Relaxed surfaces of Ni3SiO6 (R3)

Miller indices refer to the conventional cell with roughly a = 4.8 Å, c = 13.3 Å. A slab's termination, or an adsorbate's site, needn't be the most stable one. Unless it was free, the lattice is the bulk crystal's, which may come from another functional.

A (0001) slab (9 Ni, 18 O and 3 Si atoms, net moment 12 μB), relaxed in r2SCAN+U with the first 10 atoms held:
30
Lattice="4.78 0 0 -2.39 4.1396 0 0 0 26.8905" pbc="T T F"
Ni 0 2.76 11.497
O 1.415 0.065 12.442
O 4.017 1.193 12.442
O 1.739 2.882 12.442
Ni 2.39 1.38 13.349
Si 0 0 13.562
O 3.273 0.15 14.472
O 0.884 1.23 14.472
O 3.014 2.759 14.472
Ni 0 2.76 15.394
Ni 0 0 7.405
O 1.784 0.072 7.925
O 3.825 1.509 7.925
O 1.56 2.558 7.925
Ni 0 2.76 8.882
Si 2.39 1.38 8.974
O 3.022 0.014 9.954
O 0.892 1.515 9.954
O 3.257 2.61 9.954
Ni 0 0 10.884
Ni 2.39 1.38 15.997
O -0.655 1.487 16.963
O 1.43 2.829 16.963
O -0.775 3.963 16.963
Ni 0 0 17.926
Si 0 2.76 18.045
O 0.597 1.415 18.995
O -1.463 2.915 18.995
O 0.866 3.949 18.995
Ni 2.39 1.38 19.5

A (01-12) slab (9 Ni, 18 O and 3 Si atoms, net moment 12 μB), relaxed in r2SCAN+U with the first 10 atoms held:
30
Lattice="4.78 0 0 0 5.2845 0 0 0 23.406" pbc="T T F"
O 3.014 1.35 10.52
O 4.017 4.086 10.796
Ni 0 2.137 11.001
Ni 2.39 4.957 11.11
O 0.884 0.552 11.824
O 1.415 3.497 11.758
Si 0 4.418 12.398
Ni 2.39 1.936 12.496
O 3.273 5.272 12.745
O 4.129 2.806 12.886
O 0.651 3.507 7.117
O 1.604 0.9 7.285
Ni 4.767 1.804 7.58
Ni 2.269 4.351 7.569
O 3.732 0.316 8.183
O 3.201 2.73 8.214
Si 2.338 1.322 8.861
Ni 4.757 4.046 8.946
O 0.888 2.179 9.288
O 1.684 4.984 9.395
O 0.622 4.485 14.064
O 1.6 1.929 14.243
Ni 2.433 5.23 14.577
Ni 4.777 2.806 14.672
O 3.834 1.345 15.38
O 3.29 3.632 15.472
Si 2.287 2.206 15.767
Ni 0.159 5.054 16.032
O 0.948 3.156 16.275
O 1.811 0.741 16.441

A (10-17) slab (18 Ni, 36 O and 6 Si atoms, net moment 24 μB), relaxed in r2SCAN+U with the first 26 atoms held:
60
Lattice="4.78 0 0 -2.39 10.6588 0 0 0 25.0636" pbc="T T F"
O 0.884 5.271 10.491
O 1.627 0.696 10.596
Ni 2.39 8.026 10.759
Ni 0 9.534 10.79
O 3.273 6.25 10.947
O 3.805 1.718 11.072
Ni 2.39 4.661 11.445
O 1.739 2.916 11.632
O 0.624 7.637 11.594
Si 0 6.001 11.835
O -1.506 9.022 12.241
O -0.763 4.447 12.346
Ni 2.39 1.119 12.509
Ni 0 2.627 12.54
O 0.883 10.001 12.698
O 1.415 5.469 12.823
Ni 0 8.412 13.195
O 0.624 0.73 13.345
O -0.651 6.667 13.382
Si 2.39 9.753 13.585
O 3.274 2.115 13.991
O 1.627 8.198 14.096
Ni 0 4.87 14.259
Ni 2.39 6.378 14.29
O 0.883 3.094 14.448
O -0.975 9.221 14.573
O -1.447 8.352 7.088
O 0.938 9.261 7.457
Ni 2.421 0.235 7.615
Ni 0 7.684 8
O 0.612 0.047 8.078
O -0.569 5.891 8.173
Si 2.407 9.07 8.335
O 3.238 1.522 8.736
O 1.668 7.494 8.864
Ni 0.04 4.24 9.071
Ni 2.533 5.793 9.102
O 0.909 2.52 9.194
O -0.999 8.584 9.399
Ni -0.003 0.924 9.63
O 3.012 3.886 9.798
O 1.724 9.806 9.878
Si 2.38 2.234 10.081
Ni 0.014 1.528 14.939
O 3.044 4.491 15.108
O 1.749 10.419 15.192
Si 2.406 2.832 15.435
O 0.895 5.92 15.631
O 1.604 1.294 15.865
Ni 2.251 8.585 15.977
Ni -0.039 10.168 15.969
O -1.508 6.957 16.203
O 3.863 2.323 16.326
Ni 2.396 5.381 16.674
O 0.478 8.358 16.842
O 1.782 3.628 16.916
Si 0.107 6.69 16.938
Ni -0.025 3.581 17.431
O -0.796 5.298 17.614
O 1.396 6.244 17.957
